Relaxed crystal structures

Li2Sn2Te3 (R-3m), relaxed in r2SCAN+rVV10:
{"group": "R-3m", "cell": {"a": 4.528, "c": 66.365}, "sites": [["Li", "6c", 0, 0, 0.181], ["Li", "6c", 0, 0, 0.4576], ["Sn", "6c", 0, 0, 0.3061], ["Sn", "6c", 0, 0, 0.0817], ["Te", "3a", 0, 0, 0], ["Te", "6c", 0, 0, 0.3878], ["Te", "6c", 0, 0, 0.2235], ["Te", "3b", 0, 0, 0.5]]}

Li2PbSnTe3 (R-3m), relaxed in r2SCAN+rVV10:
{"group": "R-3m", "cell": {"a": 4.557, "c": 67.03}, "sites": [["Li", "6c", 0, 0, 0.1806], ["Li", "6c", 0, 0, 0.458], ["Sn", "6c", 0, 0, 0.3066], ["Pb", "6c", 0, 0, 0.0818], ["Te", "3a", 0, 0, 0], ["Te", "6c", 0, 0, 0.3868], ["Te", "6c", 0, 0, 0.2226], ["Te", "3b", 0, 0, 0.5]]}
